Relaxed structures from a DFT study of HCl adsorbed on TiN(111), with a full layer of NH in the places of the next N

They can include metastable forms and reference structures, such as a clean host or a free molecule. Learned potentials proposed many of the starting structures, and made any amorphous part.

A slab (ClH13N48O12Ti48), relaxed in vdW-DF2 with the first 48 atoms held:
122
Lattice="10.6041 0 0 -5.3021 9.1834 0 0 0 27.6696" pbc="T T F"
O 1.768 0 5.124
O 7.069 0 5.124
O -0.883 1.531 5.124
O 4.418 1.531 5.124
O 1.768 3.061 5.124
O 7.069 3.061 5.124
O -0.883 4.592 5.124
O 4.418 4.592 5.124
O -3.535 6.122 5.124
O 1.768 6.122 5.124
O -0.883 7.653 5.124
O 4.418 7.653 5.124
Ti 3.534 0 6.098
Ti 8.837 0 6.098
Ti 0.883 1.531 6.098
Ti 6.186 1.531 6.098
Ti -1.768 3.061 6.098
Ti 3.534 3.061 6.098
Ti 0.883 4.592 6.098
Ti 6.186 4.592 6.098
Ti -1.768 6.122 6.098
Ti 3.534 6.122 6.098
Ti -4.418 7.653 6.098
Ti 0.883 7.653 6.098
N 0 0 7.348
N 5.302 0 7.348
N 2.651 1.531 7.348
N 7.953 1.531 7.348
N 0 3.061 7.348
N 5.302 3.061 7.348
N -2.651 4.592 7.348
N 2.651 4.592 7.348
N 0 6.122 7.348
N 5.302 6.122 7.348
N -2.651 7.653 7.348
N 2.651 7.653 7.348
Ti 1.768 0 8.597
Ti 7.069 0 8.597
Ti -0.883 1.531 8.597
Ti 4.418 1.531 8.597
Ti 1.768 3.061 8.597
Ti 7.069 3.061 8.597
Ti -0.883 4.592 8.597
Ti 4.418 4.592 8.597
Ti -3.535 6.122 8.597
Ti 1.768 6.122 8.597
Ti -0.883 7.653 8.597
Ti 4.418 7.653 8.597
N 3.544 0 9.847
N 8.837 0 9.848
N 0.884 1.531 9.847
N 6.187 1.534 9.845
N -1.77 3.067 9.848
N 3.536 3.062 9.847
N -1.767 6.122 9.847
N 3.532 6.117 9.847
N 0.886 7.65 9.845
N -4.419 7.654 9.847
N 0.882 4.589 9.851
N 6.184 4.595 9.851
Ti 0.003 0.002 11.095
Ti 5.331 0.001 11.104
Ti 2.65 1.532 11.093
Ti 7.958 1.546 11.098
Ti -0.008 3.049 11.107
Ti 5.303 3.062 11.097
Ti -2.651 4.601 11.112
Ti 2.651 4.586 11.111
Ti 0.001 6.123 11.098
Ti 5.294 6.138 11.109
Ti 2.657 7.639 11.099
Ti -2.652 7.653 11.093
N 1.753 0 12.335
N 7.079 0.001 12.344
N 4.419 1.535 12.336
N 1.765 3.061 12.346
N -0.885 4.592 12.349
N 4.416 4.592 12.349
N 7.067 6.123 12.347
N -0.882 7.649 12.337
N -0.879 1.528 12.351
N 7.069 3.059 12.351
N 1.767 6.125 12.351
N 4.424 7.656 12.352
Ti 8.768 0.001 13.519
Ti 3.537 0.005 13.576
Ti 6.181 1.538 13.635
Ti 0.905 1.573 13.604
Ti 3.527 3.051 13.639
Ti 8.834 3.064 13.637
Ti 0.875 4.601 13.617
Ti 6.178 4.59 13.617
Ti -1.776 6.141 13.641
Ti 3.531 6.126 13.637
Ti -4.399 7.617 13.603
Ti 0.877 7.652 13.634
N 5.294 0 14.683
N 2.658 1.532 14.658
N 7.96 1.521 14.692
N -0.004 3.066 14.693
N 5.298 3.055 14.7
N 2.648 4.593 14.694
N 7.95 4.591 14.694
N -0.004 6.128 14.7
N 5.298 6.118 14.693
N -2.644 7.652 14.658
N 2.658 7.662 14.692
N 0.148 0.001 14.923
H 9.898 0 15.493
H 0.85 -0.001 15.7
H 2.636 1.36 15.681
H 7.927 1.502 15.711
H 0.032 3.005 15.711
H 5.276 3.046 15.719
H -2.661 4.615 15.713
H 2.64 4.559 15.714
H -0.025 6.13 15.72
H 5.333 6.17 15.711
H 2.622 7.674 15.712
H -2.668 7.82 15.681
H -0.128 9.18 15.698
Cl -3.108 9.18 17.444
